Relaxed structures: amorphous SiO2/HfO2 with an oxide layer of 50% Sr and 50% Th

Each slab has the added oxide between SiO2 below and HfO2 above. Learned potentials melted, quenched and relaxed it. DFT then relaxed only its middle, for up to 12 steps.

A slab (Hf24O108Si24Sr4Th4), relaxed in r2SCAN:
164
Lattice="10.5 0 0 0 10.5 0 0 0 30" pbc="T T F"
O 4.485 0.013 5.005
O 4.401 7.62 5.068
O 4.502 2.638 5.551
O 2.312 8.982 5.645
Si 3.951 9.093 5.604
O 3.802 5.15 5.747
Si 5.057 1.201 6.002
O 6.688 1.162 6.167
Si 4.222 6.594 6.348
O 2.048 3.235 6.379
Si 3.596 3.694 6.396
O 0.42 6.954 6.782
Si 1.615 8.083 6.854
O 10.227 4.294 7.005
O 8.996 0.065 7.054
O 5.656 6.439 7.091
O 4.698 9.013 7.068
O 8.428 6.353 7.28
O 2.917 7.122 7.263
Si 7.608 0.792 7.483
O 4.47 0.941 7.519
Si 0.862 3.185 7.479
Si 9.959 5.845 7.521
O 0.477 1.61 7.662
O 0.916 9.347 7.655
Si 10.395 0.1 7.916
O 4.059 3.789 7.943
Si 6.963 6.134 7.983
Si 5.059 10.08 8.215
O 6.933 4.547 8.273
O 8.03 2.126 8.354
O 6.671 10.283 8.382
O 1.39 3.783 8.906
O 10.313 5.911 9.085
Si 7.149 3.19 9.174
Si 4.185 3.053 9.35
O 6.965 6.992 9.324
O 5.713 2.512 9.489
O 9.898 10.453 9.478
O 3.094 1.876 9.626
O 4.604 9.81 9.723
Si 0.824 4.983 9.946
O 3.954 4.112 10.526
O 7.965 3.183 10.587
O 1.93 5.861 10.693
Si 6.654 6.605 10.858
O 5.078 6.344 11.02
Si 10.392 10.314 10.997
O 1.284 0.62 11.08
Si 2.57 1.531 11.119
O 10.293 4.402 11.119
Si 4.347 9.844 11.33
O 7.706 5.494 11.424
O 0.075 8.754 11.43
O 3.259 8.717 11.537
Si 8.7 4.223 11.611
O 7.062 7.885 11.73
O 3.805 0.774 11.81
Hf 3.292 6.795 11.924
O 2.432 2.839 12.086
Si 3.84 3.775 12.115
O 9.47 0.527 12.165
O 5.63 9.795 12.38
O 5.227 3.279 12.644
Si 0.268 8.16 12.936
Sr 6.829 1.615 13.024
O 3.307 5.03 13.014
Si 6.164 8.355 12.986
O 8.863 3.691 13.107
O 1.583 7.281 13.221
O 9.534 7.161 13.401
O 4.93 7.425 13.407
Sr 0.84 4.301 13.484
Si 9.988 0.523 13.763
O 0.19 9.512 13.912
O 7.313 8.493 14.14
O 0.523 1.686 14.182
Sr 5.501 5.113 14.356
Si 8.447 7.367 14.611
O 8.664 0.707 14.676
O 6.773 3.024 14.996
O 3.796 2.79 15.177
O 7.824 5.973 15.187
O 9.168 8.056 15.871
O 2.715 10.229 15.852
O 5.948 0.473 16.006
Th 2.094 1.846 16.039
Th 8.725 3.144 15.983
Sr 1.236 8.226 16.088
O 0.367 3.78 16.268
Hf 5.388 2.542 16.447
O 3.474 7.284 16.645
O 6.424 8.04 16.631
O 5.171 4.694 16.69
Th 7.909 9.896 16.706
Th 4.481 9.365 17.027
Hf 7.512 6.488 17.346
O 9.197 1.274 17.392
O 7.02 2.807 17.633
O 3.979 1.858 17.749
O 0.577 6.579 17.818
O 2.504 4.63 17.863
O 8.778 4.722 17.884
Hf 4.061 5.831 17.889
O 0.014 9.451 18.089
O 1.325 1.934 18.211
Hf 0.633 4.632 18.401
O 8.371 7.778 18.498
O 6.5 10.069 18.515
O 2.947 10.143 18.631
O 6.17 6.033 18.685
Hf 10.353 0.755 18.965
O 4.365 7.824 19.041
Hf 10.198 7.685 19.247
Hf 7.732 3.411 19.41
Hf 2.969 1.614 19.474
O 9.6 2.654 19.957
O 3.944 5.431 20.141
O 10.477 5.721 20.097
O 6.85 1.804 20.241
Hf 3.104 8.882 20.165
O 1.678 3.557 20.311
O 9.143 10.249 20.364
Hf 7.143 10.283 20.357
Hf 5.543 6.609 20.529
O 1.187 8.474 20.509
O 1.253 0.883 20.659
O 6.584 4.294 20.68
O 4.125 2.619 20.817
O 3.809 0.085 20.966
O 6.657 8.441 21.036
O 9.348 7.729 21.278
Hf 0.38 2.596 21.696
Hf 3.127 4.314 21.671
O 3.951 7.749 21.664
Hf 5.832 2.593 21.978
Hf 0.022 6.107 22.132
Hf 10.393 9.491 22.106
O 6.581 0.47 22.263
O 6.475 6.257 22.253
O 2.036 5.841 22.408
Hf 2.94 0.75 22.643
O 10.13 4.174 22.689
Hf 7.802 7.793 22.724
O 10.088 1.006 22.786
O 2.188 2.678 22.815
O 4.822 4.302 22.917
O 1.654 9.805 22.947
O 7.61 2.881 22.981
O 0.568 7.716 23.194
Hf 2.659 7.874 23.198
O 8.744 9.472 23.342
O 8.866 6.215 23.43
O 4.656 1.492 23.467
Hf 8.378 1.131 23.901
Hf 5.463 6.015 23.94
O 3.776 9.606 23.898
Hf 5.696 10.057 23.88
Hf 8.502 4.258 24.115
O 6.261 8.085 24.05
O 3.709 6.746 24.442
O 6.848 5.016 24.914
O 9.1 2.602 25.02
O 6.936 0.438 25.071

A slab (Hf24O108Si24Sr4Th4), relaxed in r2SCAN:
164
Lattice="10.5 0 0 0 10.5 0 0 0 30" pbc="T T F"
O 0.985 2.749 5.499
O 1.237 5.369 5.625
O 4.037 5.784 5.696
O 2.121 0.061 5.872
O 10.129 0.573 5.873
O 2.299 7.861 5.85
O 9.185 4.072 6.081
Si 1.067 1.28 6.208
Si 0.334 4.105 6.196
O 6.572 4.59 6.184
Si 2.515 6.272 6.173
O 6.233 7.219 6.244
O 8.583 8.67 6.178
O 7.373 2.01 6.261
Si 5.492 5.781 6.51
Si 7.741 3.559 6.712
Si 1.964 9.177 6.747
O 6.373 9.893 6.717
Si 9.562 9.841 6.786
Si 7.108 8.425 6.877
Si 7.122 0.737 7.276
O 0.416 9.106 7.298
O 8.574 0.166 7.803
O 1.441 1.63 7.777
O 0.587 4.054 7.796
O 2.531 6.176 7.791
O 5.068 5.57 8.071
O 2.905 9.26 8.074
O 3.155 3.699 8.341
O 7.752 3.458 8.368
O 7.347 8.009 8.436
O 6.284 1.317 8.532
Si 1.657 3.068 8.513
Si 3.575 5.255 8.625
Si 6.731 2.67 9.368
O 5.173 9.19 9.358
O 5.328 3.395 9.628
Si 3.626 9.519 9.554
O 3.329 0.632 9.848
Si 6.644 8.631 9.843
Sr 0.58 9.182 9.898
O 1.44 2.649 10.042
O 3.672 5.21 10.304
O 7.559 9.77 10.423
O 2.807 8.616 10.569
Si 2.509 1.653 10.816
O 7.433 2.706 10.856
Si 4.518 3.875 10.938
O 6.292 7.423 10.897
O 0.176 7.264 11.169
O 3.523 2.721 11.473
O 1.609 0.711 11.734
O 7.733 5.407 11.7
Si 7.232 3.913 12.065
O 5.583 4.109 12.113
O 10.168 9.604 12.127
Si 7.047 6.824 12.234
Sr 2.487 6.773 12.265
Si 9.883 7.967 12.351
Sr 7.741 0.432 12.456
O 8.282 7.88 12.457
Si 0.528 0.313 12.9
O 9.884 1.404 13.038
O 8.001 3.34 13.324
O 6.191 6.713 13.573
O 0.018 7.599 13.772
O 2.664 5.104 14.101
O 1.259 2.753 14.235
O 2.866 8.017 14.236
O 1.305 10.236 14.155
O 3.849 0.014 14.314
O 6.21 1.036 14.255
Hf 9.728 2.974 14.447
O 3.901 2.696 14.46
Si 4.697 1.307 14.815
Si 2.534 3.61 14.751
Si 2.664 9.522 14.817
Si 9.784 8.034 15.192
O 10.158 4.653 15.338
O 9.323 9.556 15.281
O 8.539 6.982 15.398
O 9.058 1.842 15.856
Th 6.308 6.684 16.015
Th 2.637 6.559 16.122
O 0.364 7.381 16.25
Th 7.349 0.432 16.404
O 4.927 1.351 16.423
O 2.423 3.907 16.371
O 2.369 9.42 16.373
O 4.723 5.174 16.544
O 4.487 7.851 16.596
Hf 9.524 5.76 16.806
O 7.089 8.793 16.802
Sr 0.498 0.234 16.994
O 7.787 4.796 17.186
Th 4.264 3.257 17.758
O 8.786 10.388 18.158
O 6.602 1.886 18.299
O 0.084 5.118 18.342
O 2.295 1.93 18.447
O 2.711 7.054 18.374
O 9.102 7.233 18.394
O 6.199 7.117 18.564
Hf 4.378 8.276 18.61
O 9.658 2.499 18.707
Hf 7.803 3.471 18.781
Hf 7.751 8.699 18.872
O 5.879 9.737 18.95
Hf 1.007 3.47 19.157
O 5.835 4.271 19.231
O 2.874 4.432 19.17
O 3.356 9.611 19.601
O 0.658 10.362 19.55
Hf 9.521 0.821 20.04
Hf 2.445 0.718 20.094
Hf 6.208 0.858 20.112
O 8.147 4.906 20.134
Hf 9.747 6.221 20.095
Hf 6.313 5.951 20.179
Hf 2.416 6.143 20.16
O 4.38 1.755 20.434
O 4.38 7.021 20.47
O 7.917 10.089 20.454
O 7.778 2.192 20.576
O 0.801 4.844 20.633
O 0.85 7.401 20.595
O 7.857 7.384 20.619
O 0.835 2.133 20.679
O 9.605 0.928 22.247
O 2.595 0.925 22.254
O 6.104 0.928 22.252
O 2.592 6.177 22.256
O 6.102 6.182 22.252
O 9.599 6.181 22.258
O 6.1 3.453 22.444
O 9.598 3.455 22.445
O 6.107 8.705 22.442
O 2.597 3.449 22.454
O 2.607 8.702 22.451
O 9.61 8.703 22.45
Hf 0.846 2.335 22.737
Hf 4.35 2.337 22.739
Hf 7.851 2.337 22.733
Hf 0.856 7.585 22.744
Hf 4.356 7.588 22.737
Hf 7.856 7.588 22.738
Hf 2.598 4.92 23.839
Hf 6.101 4.922 23.833
Hf 9.598 4.921 23.839
Hf 2.607 10.171 23.839
Hf 6.109 10.17 23.834
Hf 9.609 10.173 23.835
O 0.851 0.96 24.208
O 4.353 0.962 24.207
O 7.86 0.962 24.202
O 0.85 6.21 24.216
O 4.349 6.212 24.205
O 7.847 6.214 24.211
O 0.844 3.768 24.266
O 4.352 3.772 24.264
O 7.848 3.771 24.262
O 0.861 9.018 24.271
O 4.362 9.02 24.265
O 7.856 9.021 24.263

A slab (Hf24O108Si24Sr4Th4), relaxed in r2SCAN:
164
Lattice="10.5 0 0 0 10.5 0 0 0 29" pbc="T T F"
O 5.09 1.649 5.114
O 2.459 2.173 5.129
O 3.092 10.142 5.096
O 7.808 2.2 5.378
O 2.63 7.328 5.403
Si 3.602 1.123 5.599
O 6.095 4.151 5.64
O 10.441 2.784 5.693
Si 6.279 2.517 5.83
O 2.141 4.635 5.787
O 0.182 6.115 5.849
O 9.418 0.23 5.857
Si 3.26 8.761 5.946
Si 1.507 3.139 6.026
Si 9.194 1.832 6.155
Si 1.749 6.162 6.179
O 4.846 8.746 6.17
O 8.343 5.433 6.286
O 9.32 8.074 6.413
Si 6.777 5.261 6.63
O 6.265 6.781 6.586
O 7.219 9.412 6.708
Si 9.443 6.507 6.785
Si 8.832 9.543 6.809
Si 6.088 8.315 7.076
O 3.617 1.126 7.23
O 6.202 2.205 7.429
O 2.619 8.9 7.424
O 1.699 2.822 7.621
O 8.988 1.961 7.78
O 1.749 6.509 7.787
O 6.53 4.688 8.13
Si 3.077 2.262 8.257
O 9.324 9.931 8.308
O 4.138 3.494 8.357
O 9.465 6.393 8.416
Si 5.746 3.326 8.507
Si 2.61 7.685 8.499
O 5.972 8.357 8.709
O 3.969 6.852 8.812
Si 9.086 0.856 8.991
O 2.648 1.48 9.633
O 7.746 0.806 9.832
O 10.387 1.375 9.84
Si 4.916 7.907 9.832
O 2.078 8.274 9.847
O 5.986 2.874 10.024
Si 9.393 6.743 10.032
O 7.807 7.038 10.303
O 10.124 8.14 10.508
O 4.608 9.341 10.512
Si 1.331 1.204 10.599
Sr 8.456 3.551 10.675
O 9.823 5.523 10.954
O 5.367 6.884 11.046
Si 1.081 8.563 11.057
Th 5.904 0.733 11.167
O 1.216 10.189 11.313
Si 6.913 6.645 11.588
O 1.432 2.195 11.825
O 6.984 5.135 12.082
O 7.604 1.635 12.226
Sr 4.366 4.656 12.3
O 1.552 7.644 12.277
O 5.029 2.244 12.758
O 7.368 7.65 12.822
O 9.458 3.232 13.019
O 5.689 9.693 13.233
Si 8.213 2.364 13.519
Sr 9.382 5.577 13.608
Th 0.645 1.224 13.774
Si 2.071 7.269 13.804
O 3.12 6.038 13.891
Si 6.591 8.517 13.998
O 2.827 1.031 14.346
Si 5.535 2.606 14.276
O 7.063 3.226 14.28
O 2.842 8.593 14.317
O 8.739 1.221 14.515
O 0.707 6.948 14.624
O 0.187 9.796 14.62
Hf 4.071 10.068 14.57
O 5.575 7.56 14.811
O 4.616 3.798 14.861
O 7.622 9.274 14.993
O 5.633 1.24 15.178
O 0.596 2.677 15.463
O 8.681 6.431 15.867
Hf 7.569 0.589 16.095
Th 4.582 5.919 16.104
Th 9.998 8.364 16.07
O 3.973 10.049 16.486
Sr 3.175 2.179 16.571
Si 10.428 2.441 16.918
O 8.851 2.029 17.032
O 3.196 4.585 17.319
O 8.704 9.963 17.272
O 6.234 4.88 17.449
O 0.846 1.198 17.519
Hf 8.001 6.095 17.689
O 1.346 8.462 17.651
O 0.352 3.773 17.78
O 4.062 7.406 17.827
O 6.712 7.566 17.791
O 6.501 0.832 17.873
Hf 3.228 9.224 18.091
O 9.6 7.125 18.388
O 3.255 0.784 18.713
O 8.453 4.407 18.887
Hf 8.435 0.524 19.046
O 4.623 2.962 19.245
Hf 3.079 4.474 19.25
Hf 1.202 0.835 19.448
Hf 6.309 4.185 19.397
Hf 5.573 7.49 19.383
Hf 0.487 7.99 19.442
Hf 5.306 0.892 19.479
O 4.742 9.364 19.471
O 10.085 9.848 19.503
Hf 10.203 3.91 19.618
O 9.838 2.003 19.671
O 4.622 5.628 19.663
O 1.839 2.799 19.941
O 1.624 5.905 19.855
O 7.059 2.295 19.965
O 7.072 6.106 19.978
O 2.014 9.425 19.953
O 7.208 9.816 19.998
O 0.615 0.786 21.582
O 5.865 0.78 21.594
O 0.611 4.281 21.583
O 5.861 4.275 21.596
O 0.613 7.783 21.584
O 5.862 7.771 21.596
O 3.144 0.78 21.778
O 8.393 0.778 21.788
O 3.14 4.284 21.78
O 8.387 4.276 21.796
O 3.142 7.783 21.78
O 8.391 7.778 21.791
Hf 2.027 2.531 22.062
Hf 7.276 2.526 22.083
Hf 2.026 6.032 22.064
Hf 7.276 6.027 22.082
Hf 2.027 9.532 22.064
Hf 7.279 9.528 22.078
Hf 4.611 0.779 23.175
Hf 9.868 0.779 23.173
Hf 4.609 4.28 23.177
Hf 9.868 4.277 23.175
Hf 4.609 7.779 23.177
Hf 9.866 7.779 23.174
O 0.663 2.532 23.54
O 0.662 6.03 23.541
O 0.661 9.534 23.539
O 5.905 9.528 23.546
O 3.464 2.531 23.591
O 5.906 2.526 23.555
O 8.721 2.526 23.608
O 3.464 6.033 23.596
O 5.907 6.024 23.555
O 8.722 6.03 23.604
O 3.463 9.53 23.599
O 8.72 9.53 23.605

A slab (Hf24O108Si24Sr4Th4), relaxed in r2SCAN:
164
Lattice="10.5 0 0 0 10.5 0 0 0 29" pbc="T T F"
O 4.387 8.602 5.096
O 2.157 7.042 5.236
O 7.006 9.18 5.261
O 1.742 9.541 5.314
O 4.971 0.527 5.506
O 9.665 8.575 5.523
Si 2.89 8.423 5.671
Si 5.517 9.542 5.812
O 10.315 5.756 5.915
O 10.125 0.453 6.043
O 5.868 2.868 5.95
O 2.182 4.626 5.975
O 7.888 6.806 6.019
O 8.047 4.34 6.12
Si 8.16 8.385 6.094
Si 0.329 9.527 6.133
Si 1.388 6 6.213
O 3.144 2.26 6.258
Si 4.702 1.822 6.417
O 0.4 2.81 6.434
Si 8.85 5.644 6.584
Si 1.938 3.24 6.738
Si 7.188 3.207 6.842
Si 9.874 1.693 7.015
O 8.286 2.009 6.998
O 3.113 8.473 7.288
O 5.635 9.435 7.426
O 1.496 6.551 7.744
O 8.072 8.752 7.689
O 0.643 9.047 7.671
O 4.987 1.571 8.01
O 8.966 5.626 8.207
Si 1.843 8.073 8.212
O 1.97 3.516 8.323
O 6.578 3.609 8.312
O 10.328 1.296 8.5
Si 6.776 9.222 8.553
Si 0.748 2.707 9.235
Si 5.526 2.671 9.15
O 7.479 10.428 9.383
O 10.037 3.708 9.587
O 6.222 8.134 9.59
Si 9.336 5.185 9.72
O 4.264 3.442 9.782
O 1.854 7.915 9.818
O 10.454 6.29 10.209
Sr 9.617 8.792 10.284
O 6.371 2.03 10.374
O 2.386 5.168 10.442
O 1.765 2.474 10.468
O 8.041 5.335 10.62
Si 2.949 3.649 10.72
Si 1.506 6.497 10.748
Si 6.897 0.581 10.806
Si 5.841 8.521 11.16
O 5.615 10.169 11.164
O 4.501 7.892 11.675
O 8.117 0.327 11.861
O 7.321 8.396 11.864
O 3.395 3.459 12.263
Si 7.646 5.236 12.271
O 1.506 6.927 12.263
O 7.562 3.685 12.668
O 6.256 5.932 12.682
O 9.683 8.791 12.687
Si 8.194 9.425 12.852
O 9.046 5.806 12.961
O 0.888 3.312 13.158
O 2.594 1.241 13.502
Si 2.352 2.874 13.47
Th 3.756 7.4 13.753
Hf 10.327 7.002 13.928
Sr 5.466 3.983 13.969
Sr 9.319 3.313 14.184
O 7.588 9.654 14.272
O 1.688 7.413 14.747
O 3.344 9.477 14.676
O 3.087 3.382 14.825
Si 2.581 0.372 14.859
O 6.638 2.401 15.143
O 5.334 8.144 15.189
O 9.05 7.622 15.252
O 1.053 0.136 15.366
O 0.126 5.466 15.402
O 3.873 5.872 15.402
O 9.272 1.423 15.892
Hf 7.253 8.387 15.888
O 6.887 6.227 16.025
O 3.528 0.941 16.097
Hf 1.816 6.28 16.421
Si 0.243 1.036 16.463
Hf 7.36 1.638 16.643
Hf 4.49 9.49 16.581
O 6.351 10.287 16.557
O 1.165 2.322 16.805
Hf 3.175 2.953 16.834
Th 8.948 5.799 17.111
Hf 5.139 6.109 17.057
O 3.283 7.684 17.257
O 7.964 3.51 17.392
O 4.952 4.069 17.383
O 2.508 4.739 17.588
O 0.491 7.191 17.574
O 5.796 8.057 17.701
O 8.272 8.202 17.706
O 10.454 0.258 17.866
O 10.377 4.537 18.257
O 3.849 9.982 18.458
O 6.437 1.737 18.62
O 6.985 5.758 18.665
O 3.307 2.343 18.783
Th 10.283 8.81 19.024
Hf 6.978 3.758 19.143
O 4.524 6.218 19.123
Sr 0.036 2.306 19.284
Hf 3.473 7.998 19.346
Hf 7.053 7.727 19.366
Hf 3.416 4.57 19.517
O 9.245 6.691 19.549
O 2.114 6.366 19.738
Th 4.71 0.998 19.829
Hf 0.33 5.524 19.85
O 1.804 8.924 20.116
O 5.147 3.547 20.191
O 8.628 3.555 20.184
O 1.619 3.828 20.243
O 5.284 8.705 20.192
O 8.408 9.032 20.177
O 3.446 5.047 21.82
O 6.948 5.044 21.819
O 10.446 5.046 21.818
O 3.453 10.292 21.815
O 6.948 10.296 21.817
O 10.454 10.297 21.814
O 3.449 2.519 22.006
O 6.945 2.518 22.01
O 10.447 2.521 22.012
O 3.447 7.767 22.016
O 6.951 7.766 22.007
O 10.444 7.77 22.013
Hf 1.698 3.636 22.298
Hf 5.196 3.638 22.3
Hf 8.695 3.636 22.301
Hf 1.696 8.883 22.298
Hf 5.2 8.884 22.299
Hf 8.697 8.886 22.298
Hf 3.45 1.048 23.397
Hf 10.449 1.048 23.399
Hf 6.946 1.05 23.401
Hf 3.444 6.298 23.405
Hf 6.947 6.3 23.402
Hf 10.442 6.298 23.404
O 1.701 2.194 23.822
O 5.195 2.199 23.828
O 8.695 2.199 23.828
O 1.695 5.002 23.774
O 5.194 5.006 23.775
O 8.695 5.006 23.774
O 1.691 7.445 23.828
O 5.2 7.447 23.826
O 8.693 7.45 23.833
O 1.702 10.252 23.77
O 5.201 10.255 23.772
O 8.701 10.259 23.766

A slab (Hf24O108Si24Sr4Th4), relaxed in r2SCAN:
164
Lattice="10.5 0 0 0 10.5 0 0 0 29" pbc="T T F"
O 2.104 0.169 5.141
O 1.002 2.716 5.078
O 2.278 7.878 5.1
O 9.487 4.816 5.196
O 1.642 5.239 5.207
O 3.65 2.209 5.343
O 10.461 9.365 5.403
Si 0.465 4.179 5.62
Si 2.14 1.703 5.693
Si 1.547 9.244 5.682
O 7.857 9.764 5.749
O 6.905 5.936 5.843
O 4.192 6.049 5.785
Si 2.596 6.413 5.805
O 9.032 7.354 5.786
O 5.622 3.816 5.942
O 6.033 1.217 6.115
Si 8.516 5.862 6.056
Si 9.152 8.893 6.214
Si 4.952 2.414 6.291
Si 5.515 5.344 6.458
Si 6.982 0.121 6.817
O 0.287 3.91 7.21
O 2.01 1.713 7.329
O 1.738 9.137 7.285
O 2.138 6.531 7.36
O 8.753 5.523 7.62
O 6.092 9.52 7.647
O 8.085 0.843 7.801
O 4.447 2.524 7.841
O 9.304 9.105 7.85
O 5.449 5.414 8.094
O 3.814 0.083 8.209
Si 2.284 7.912 8.182
Si 9.769 4.477 8.311
Si 3.244 1.565 8.371
O 3.886 8.082 8.431
Si 4.805 9.402 8.618
Si 8.841 10.307 8.831
O 9.302 3.286 9.243
O 10.459 5.596 9.352
O 10.125 0.49 9.55
Si 5.852 4.88 9.568
O 1.575 7.706 9.643
O 6.869 3.592 9.669
O 2.726 2.027 9.784
O 7.851 9.786 10.011
O 5.27 9.275 10.146
O 4.54 4.359 10.372
O 6.479 6.109 10.393
Si 0.545 6.626 10.445
Si 8.255 3.353 10.497
Si 6.619 9.572 11.044
Si 10.019 1.091 11.053
O 8.614 1.907 11.215
O 9.973 7.709 11.197
Si 2.396 1.802 11.352
O 0.735 2.091 11.523
O 8.497 4.473 11.618
O 1.303 5.835 11.605
Sr 3.256 8.563 11.704
O 2.734 0.355 11.814
O 6.152 0.397 11.803
Si 4.547 3.878 11.922
O 3.105 3.115 12.083
O 6.789 8.373 12.096
O 9.98 10.329 12.085
O 5.804 2.884 12.303
Th 7.138 6.125 12.469
Si 10.271 8.739 12.46
O 4.895 5.15 12.887
O 1.237 8.518 13.023
Si 5.996 1.435 13.052
Th 0.706 4.577 13.48
O 9.315 6.043 13.652
O 4.597 1.141 13.835
O 9.264 8.646 13.772
O 3.879 8.373 13.973
O 7.192 1.118 14.057
Sr 9.545 0.948 14.493
O 2.173 3.133 14.555
O 1.775 6.052 14.607
O 7.31 7.19 14.705
Si 8.929 7.262 14.659
Sr 5.921 9.306 14.711
Hf 3.142 1.471 15.14
O 9.87 3.383 15.076
O 1.622 0.154 15.182
Sr 3.881 5.041 15.172
Th 2.168 8.334 15.203
O 9.833 7.303 15.978
O 4.196 10.42 16.273
O 4.098 2.878 16.407
O 3.778 7.088 16.535
O 9.087 1.124 16.944
Th 9.789 3.4 17.215
O 8.438 5.382 17.616
O 0.633 5.314 17.829
O 0.893 8.711 17.818
O 6.18 1.649 17.942
O 0.853 1.68 17.931
O 6.105 8.683 17.865
O 5.554 5.157 18.044
Hf 9.754 6.926 17.991
O 8.821 8.778 18.014
Hf 4.927 10.443 18.067
Hf 4.749 3.184 18.212
Hf 4.68 7.144 18.244
Hf 10.068 10.421 18.164
O 3.709 9.02 18.839
O 3.755 1.368 18.921
O 3.003 3.745 19.043
O 8.392 3.347 19.16
Hf 7.252 5.182 19.323
O 3.061 6.679 19.364
Hf 1.943 1.902 19.527
Hf 1.697 5.193 19.511
Hf 1.939 8.527 19.51
Hf 7.402 8.692 19.486
O 8.682 0.154 19.633
Hf 7.355 1.688 19.573
O 8.43 6.871 19.619
O 0.573 6.979 19.939
O 0.993 10.434 19.903
O 5.97 3.396 19.991
O 0.668 3.462 20.041
O 5.98 6.999 19.951
O 6.08 10.394 19.969
O 1.893 1.701 21.637
O 7.14 1.697 21.625
O 1.896 5.198 21.644
O 7.143 5.204 21.628
O 1.893 8.694 21.637
O 7.141 8.695 21.632
O 4.613 1.689 21.825
O 9.868 1.699 21.827
O 4.618 5.192 21.834
O 9.87 5.196 21.831
O 4.617 8.69 21.831
O 9.868 8.697 21.825
Hf 0.486 3.447 22.125
Hf 5.729 3.441 22.109
Hf 0.487 6.947 22.122
Hf 5.735 6.942 22.119
Hf 0.484 10.446 22.117
Hf 5.731 10.442 22.114
Hf 3.149 1.688 23.222
Hf 8.396 1.696 23.211
Hf 3.152 5.189 23.227
Hf 8.396 5.196 23.214
Hf 3.149 8.688 23.222
Hf 8.399 8.696 23.214
O 1.857 3.441 23.6
O 4.3 3.436 23.644
O 7.104 3.448 23.576
O 9.544 3.445 23.646
O 1.857 6.948 23.599
O 4.3 6.938 23.649
O 7.106 6.947 23.593
O 9.546 6.948 23.64
O 1.857 10.446 23.588
O 4.3 10.438 23.647
O 9.546 10.446 23.64
O 7.105 10.452 23.583

A slab (Hf24O108Si24Sr4Th4), relaxed in r2SCAN:
164
Lattice="10.5 0 0 0 10.5 0 0 0 30" pbc="T T F"
O 3.56 4.599 5.466
O 1.228 3.155 5.669
O 6.222 5.467 5.721
O 5.62 2.829 5.793
O 1.014 5.761 5.819
O 0.452 0.403 6.064
Si 5.069 4.354 6.113
Si 2.032 4.522 6.118
O 8.871 6.285 6.134
O 6.392 0.08 6.177
O 6.923 8.059 6.242
O 0.21 8.219 6.324
Si 7.275 6.494 6.475
Si 0.953 1.858 6.63
Si 10.4 6.647 6.62
Si 6.131 1.59 6.745
Si 10.399 9.663 6.997
Si 7.186 9.444 7.056
O 2.431 1.623 7.24
O 8.786 9.761 7.167
O 7.603 1.926 7.304
O 10.278 2.245 7.684
O 4.848 4.446 7.72
O 2.263 4.556 7.73
O 5.017 1.381 7.898
O 8.531 4.134 8.06
O 7.056 6.276 8.067
Si 8.781 2.547 8.192
O 0.083 6.417 8.231
Si 3.51 1.493 8.432
O 0.661 9.747 8.442
O 6.623 9.384 8.591
Si 3.548 4.322 8.689
Si 7.683 5.137 8.998
O 3.064 0.186 9.241
O 3.448 2.837 9.336
Si 1.554 10.277 9.678
O 8.774 2.171 9.765
Si 10.271 6.224 9.788
O 3.435 5.4 9.899
O 6.598 4.475 10.024
O 8.768 5.754 10.034
Si 7.128 9.494 10.138
O 0.583 0.949 10.226
O 8.633 10.147 10.2
O 0.805 5.116 10.396
Si 9.486 0.972 10.614
O 10.485 7.561 10.647
O 1.903 9.223 10.832
O 5.97 10.358 10.897
Si 2.269 5.419 11.031
O 7.307 8.093 10.954
Si 6.5 4.502 11.663
Si 1.159 8.069 11.653
O 2.218 6.822 11.848
O 5.101 3.734 12.12
O 2.473 4.258 12.119
O 9.522 1.159 12.196
O 6.307 6.032 12.242
Si 6.791 7.567 12.439
O 7.711 3.905 12.507
Si 5.82 10.103 12.514
O 5.478 8.512 12.748
O 0.588 8.527 13.048
Si 3.785 3.984 13.06
O 7.229 10.453 13.147
O 4.595 0.429 13.177
Sr 9.857 3.287 13.2
O 7.872 7.784 13.643
O 3.225 2.569 13.767
Th 9.285 9.823 13.755
O 4.059 5.058 14.171
Si 4.272 1.428 14.378
Sr 6.655 4.513 14.703
O 0.086 1.262 14.873
Sr 2.375 6.594 14.979
O 5.492 2.24 15.058
O 0.892 4.257 15.085
O 3.333 0.9 15.59
Hf 1.654 2.444 15.625
O 9.769 8.327 15.637
O 6.021 6.711 15.704
O 8.13 10.435 15.727
O 8.722 3.417 15.767
O 2.197 8.909 16.123
Th 7.584 8.16 16.432
Hf 9.203 1.474 16.484
O 5.477 4.482 16.848
Hf 10.077 4.678 16.772
Hf 4.775 2.588 16.987
O 2.936 3.161 16.97
Si 5.18 6.085 16.956
O 0.365 2.661 17.119
O 3.62 6.432 17.098
Hf 0.537 8.589 17.139
O 8.598 6.018 17.206
O 0.799 6.445 17.174
Hf 3.606 9.719 17.427
O 5.456 8.701 17.502
O 10.15 10.386 17.587
O 5.04 0.72 17.711
O 2.311 0.464 18.359
O 8.515 1.629 18.369
O 5.974 6.447 18.365
O 8.935 8.309 18.449
O 2.173 8.494 18.694
O 10.131 4.462 18.82
O 5.48 2.816 18.881
Sr 1.887 2.723 19.205
Th 2.149 6.298 19.194
Hf 8.898 6.339 19.317
Hf 9.121 10.24 19.377
O 3.36 4.535 19.573
Hf 5.709 8.202 19.575
O 4.251 9.623 19.635
O 6.984 9.865 19.623
Hf 5.533 0.933 19.691
O 7.77 4.653 19.797
Hf 8.9 2.983 19.852
Th 5.512 4.764 19.993
O 0.294 9.732 20.198
Hf 2.23 10.09 20.158
O 10.48 1.844 20.346
O 0.125 6.729 20.271
O 4.111 6.968 20.312
O 3.65 1.403 20.446
O 7.25 7.08 20.392
O 7.263 1.871 20.468
O 2.002 3.201 22
O 5.505 3.205 21.997
O 8.996 3.208 22.001
O 2.018 8.45 21.993
O 5.511 8.454 21.993
O 9.004 8.455 21.999
O 2.007 0.675 22.189
O 5.511 0.678 22.188
O 9.009 0.677 22.191
O 2.01 5.923 22.192
O 5.51 5.926 22.195
O 9.01 5.929 22.202
Hf 0.258 1.791 22.482
Hf 3.759 1.792 22.477
Hf 7.258 1.797 22.48
Hf 0.263 7.039 22.482
Hf 3.762 7.041 22.479
Hf 7.259 7.045 22.485
Hf 2.008 4.455 23.585
Hf 5.507 4.455 23.585
Hf 9.006 4.456 23.589
Hf 2.013 9.703 23.577
Hf 5.511 9.707 23.577
Hf 9.01 9.708 23.582
O 0.267 8.409 23.949
O 0.26 0.35 24.008
O 3.76 0.354 24.002
O 7.262 0.357 24.005
O 0.252 3.159 23.955
O 3.757 3.161 23.952
O 7.251 3.163 23.957
O 0.262 5.601 24.014
O 3.756 5.605 24.01
O 7.257 5.606 24.014
O 3.766 8.412 23.95
O 7.256 8.414 23.957
